Relaxed surfaces of CN4Zr2 (Immm)

Miller indices refer to the conventional cell with roughly a = 3.4 Å, b = 4.2 Å, c = 14.9 Å. A slab's termination, or an adsorbate's site, needn't be the most stable one. Unless it was free, the lattice is the bulk crystal's, which may come from another functional.

A (011) slab (4 C, 16 N and 8 Zr atoms), relaxed in r2SCAN:
28
Lattice="3.4123 0 0 1.7061 7.7324 0 0 0 29.2683" pbc="T T F"
N 3.412 4.906 7.566
Zr 1.706 3.82 7.978
N 3.412 2.172 8.169
C 3.412 1.009 8.538
N 1.706 7.575 8.911
Zr 3.412 6.065 9.319
N 1.706 4.793 9.743
N 3.412 6.156 11.516
Zr 1.706 4.938 11.902
N 3.412 3.408 12.338
C 3.412 2.224 12.638
N 3.412 1.041 12.938
Zr 3.412 7.248 13.368
N 1.706 6.02 13.741
N 3.412 7.343 15.527
Zr 1.706 6.115 15.9
N 3.412 4.59 16.331
C 3.412 3.406 16.631
N 3.412 2.223 16.93
Zr 1.706 0.693 17.366
N 1.706 7.207 17.752
N 1.706 0.838 19.526
Zr 1.706 7.298 19.95
N 3.412 5.788 20.357
C 3.412 4.622 20.73
N 3.412 3.459 21.099
Zr 1.706 1.811 21.29
N 3.412 0.724 21.703

A (010) slab (5 C, 20 N and 10 Zr atoms), relaxed in r2SCAN:
35
Lattice="3.4123 0 0 0 14.891 0 0 0 23.3463" pbc="T T F"
C 0 0 7.297
N 0 1.225 7.302
N 0 13.666 7.302
N 0 4.018 7.534
N 0 10.873 7.534
Zr 1.706 2.856 7.612
Zr 1.706 12.035 7.612
Zr 0 4.642 9.542
Zr 0 10.25 9.542
N 1.706 3.304 9.582
N 1.706 6.224 9.597
C 1.706 7.446 9.599
N 1.706 8.667 9.597
N 1.706 11.587 9.582
C 0 0 11.673
N 0 1.222 11.673
Zr 1.706 2.822 11.673
N 0 4.093 11.673
N 0 10.798 11.673
Zr 1.706 12.069 11.673
N 0 13.669 11.673
N 1.706 6.224 13.749
C 1.706 7.446 13.748
N 1.706 8.667 13.749
N 1.706 3.304 13.764
Zr 0 4.642 13.804
Zr 0 10.25 13.804
N 1.706 11.587 13.764
Zr 1.706 2.856 15.735
Zr 1.706 12.035 15.735
N 0 4.018 15.813
N 0 10.873 15.813
C 0 0 16.049
N 0 1.225 16.044
N 0 13.666 16.044
